Relaxed surfaces of Y5Th3B20 (P1)

Miller indices refer to the conventional cell with roughly a = 7.2 Å, b = 7.2 Å, c = 7.2 Å, alpha = 90.0°, beta = 103.6°, gamma = 90.0°. A slab's termination, or an adsorbate's site, needn't be the most stable one. Unless it was free, the lattice is the bulk crystal's, which may come from another functional.

A (100) slab (40 B, 6 Th and 10 Y atoms), relaxed in r2SCAN with the first 16 atoms held:
56
Lattice="7.1908 0 0 -0.0308 7.1861 0 0 0 28.5524" pbc="T T F"
B 7.152 0.008 12.094
B 3.623 3.618 12.079
Y 5.852 2.24 12.546
Y 4.895 5.852 12.557
Th 2.234 1.335 12.759
Th 1.341 4.922 12.755
B 7.085 0.131 13.788
B 3.712 3.769 13.761
B 0.148 1.525 14.772
B 3.463 5.146 14.765
Th 5.852 3.94 15.772
Y 5.038 0.337 15.873
Y 2.306 3.034 15.995
Y 1.354 6.632 15.992
B 3.597 5.289 16.439
B 0.068 1.663 16.45
B 3.574 3.481 7.901
B 7.087 7.158 7.91
Th 5.791 2.202 8.689
Y 2.207 1.384 8.91
Y 1.35 4.964 8.934
Y 4.967 5.801 8.878
B 3.559 3.608 9.494
B -0.015 7.157 9.505
B 4.251 0.655 10.719
B 0.635 2.937 10.747
B 4.826 3.868 10.745
B 6.517 4.238 10.737
B 5.949 0.275 10.756
B 0.268 1.234 10.777
B 3.866 2.358 10.797
B 2.342 3.319 10.803
B 3.301 4.836 10.773
B 6.885 5.94 10.815
B 2.917 6.536 10.752
B 1.211 6.907 10.801
B 5.986 1.955 17.731
B 0.313 2.923 17.721
B 3.912 4.048 17.748
B 4.876 5.561 17.72
B 3.353 6.529 17.722
B 6.961 0.445 17.752
B 2.99 1.039 17.793
B 1.284 1.41 17.784
B 4.288 2.34 17.767
B 0.694 4.632 17.789
B 2.395 5.008 17.779
B 6.575 5.931 17.773
B 0.012 1.699 19.028
B 3.663 5.295 19.022
Y 5.018 0.314 19.613
Y 5.856 3.909 19.593
Th 2.256 3.073 19.833
Th 1.414 6.673 19.825
B 0.094 1.738 20.636
B 3.595 5.336 20.631

A (-111) slab (60 B, 9 Th and 15 Y atoms), relaxed in r2SCAN with the first 28 atoms held:
84
Lattice="8.8648 0 0 -4.3936 9.1434 0 0 0 28.1122" pbc="T T F"
Th 5.146 6.635 12.244
B 3.63 4.287 12.407
B 2.402 6.959 12.43
B 5.427 3.948 12.502
B 3.209 8.587 12.455
B 1.414 8.437 12.748
B 4.198 2.624 12.752
Th 1.455 2.748 13.096
B 2.596 5.422 13.239
Y -0.018 6.264 13.198
B -0.036 0.221 13.321
Y 6.604 1.715 13.277
B -2.185 4.593 13.453
B 3.968 1.483 14.039
B 0.388 8.97 14.048
B -2.275 5.845 14.637
B -0.104 1.076 14.814
B 1.761 5.02 14.843
Y -2.233 8.741 14.836
Y 4.387 4.184 14.897
Th 2.911 7.681 14.995
B 2.924 2.027 15.334
B 0.173 7.813 15.34
B 1.122 1.881 15.644
B -1.045 6.482 15.598
B 1.944 3.501 15.653
B 0.735 6.144 15.685
Y -0.695 3.869 15.868
Th 0.609 3.076 7.883
B 8.188 0.785 8.117
B 6.876 3.559 8.095
B -1.237 5.042 8.111
B 0.957 0.444 8.177
B 4.303 8.396 8.419
B 5.995 4.896 8.458
Th 1.664 8.394 8.705
B 7.125 1.964 8.772
Y 4.518 2.805 8.797
B 0.033 5.8 8.908
Y -2.236 7.361 8.856
B 2.233 1.077 9.05
B 4.887 5.497 9.619
B 4.067 7.154 9.6
B 2.212 2.437 10.091
B 0.009 6.739 10.319
B 6.213 1.528 10.378
Y 2.247 5.255 10.379
Y 0.013 0.73 10.601
Th -1.433 4.156 10.676
B 4.646 4.342 10.902
B 3.016 7.691 10.895
B 3.425 3.016 11.139
B 6.412 0.013 11.199
B 5.193 2.66 11.24
B 1.199 7.551 11.188
Y 3.782 0.394 11.372
Th 5.058 0.964 16.718
B 2.332 1.304 16.881
B 3.139 2.923 16.904
B -0.823 7.771 16.852
B 0.957 7.416 16.956
B 1.328 2.77 17.196
B -0.273 6.094 17.199
Th 5.808 6.274 17.411
Y -0.112 0.576 17.501
Y 2.12 5.191 17.724
B -1.847 8.92 17.701
B 4.335 3.704 17.804
B 2.188 8.033 17.965
B 0.285 3.302 18.495
B -0.52 4.945 18.478
B 6.546 0.204 19.078
B 4.35 4.644 19.2
Y 6.618 3.098 19.29
Y -0.141 7.649 19.301
B -2.724 8.5 19.313
Th 2.698 2.048 19.391
B -1.628 5.571 19.64
B 0.07 2.047 19.683
B 7.824 0.844 19.943
B 0.592 0.514 19.961
B 5.596 5.431 19.977
B -2.509 6.911 19.976
Y 3.827 7.418 20.111

A (01-1) slab (60 B, 9 Th and 15 Y atoms), relaxed in r2SCAN with the first 34 atoms held:
84
Lattice="7.1572 0 0 1.6503 10.0533 0 0 0 30.2897" pbc="T T F"
Y 5.006 0.966 12.454
Y 5.744 4.734 12.49
B 7.81 6.695 12.808
B 8.094 8.526 12.805
Y 1.388 0.445 13.121
Th 2.198 4.155 13.163
B 6.981 2.609 13.712
B 7.969 9.507 14.225
B 7.379 5.813 14.253
Th 5.718 8.005 14.351
B 6.549 1.188 14.618
B 7.087 4.079 14.652
B 4.185 5.462 14.83
B 3.358 0.646 14.993
Y 2.181 7.37 14.976
B 5.019 0.38 15.092
B 5.848 5.346 15.082
B 2.039 9.98 15.481
Y 4.888 2.972 15.635
B 1.223 4.998 15.552
B 3.709 9.75 15.607
B 2.898 4.859 15.808
B 7.134 6.263 15.969
B 7.659 9.156 15.962
Th 1.338 2.342 16.274
B 6.241 0.834 16.362
B 6.835 4.534 16.369
B 7.235 7.732 16.886
Y 4.96 6.139 17.449
Y 5.697 9.907 17.485
B 6.114 1.815 17.803
B 6.397 3.645 17.799
Y 1.342 5.618 18.116
Th 2.152 9.328 18.158
B 0.838 1.611 8.051
B 1.027 3.162 8.077
Y 3.05 5.386 8.184
Th 3.831 9.232 8.257
B 1.844 7.469 8.893
B 0.222 0.606 9.22
B 0.875 4.388 9.167
Th 5.844 2.808 9.326
B 1.115 6.091 9.589
B 1.626 8.974 9.612
B 4.212 0.324 9.904
B 5.868 0.142 10.044
B 6.728 5.271 10.031
B 5.06 5.489 9.999
Y 2.278 2.203 10.126
B 2.083 4.816 10.475
B 3.749 4.599 10.569
Y 6.591 7.844 10.577
B 2.894 9.9 10.57
B 4.567 9.715 10.802
B 7.157 1.081 10.991
B 7.712 4.005 10.971
Th 3.053 7.237 11.301
B 7.932 5.715 11.361
B 8.511 9.426 11.375
B 7.264 2.569 11.871
B 6.955 7.775 18.735
B 5.692 0.92 19.239
B 6.272 4.637 19.228
Th 3.991 3.121 19.267
B 6.49 6.35 19.61
B 7.045 9.261 19.642
B 2.487 0.59 19.844
Y 0.456 2.501 20.046
B 3.287 5.812 20.025
B 4.161 0.45 20.053
B 4.958 5.56 20.095
B 6.671 0.125 20.633
B 1.985 4.9 20.598
B 7.47 5.109 20.573
Y 4.84 8.147 20.666
B 2.845 9.994 20.745
B 5.427 1.386 20.958
B 5.917 4.276 20.959
Th 8.346 7.529 21.325
B 6.15 5.988 21.361
B 6.77 9.734 21.373
B 5.212 2.894 21.649
Y 3.297 1.226 22.267
Y 4.003 4.963 22.395
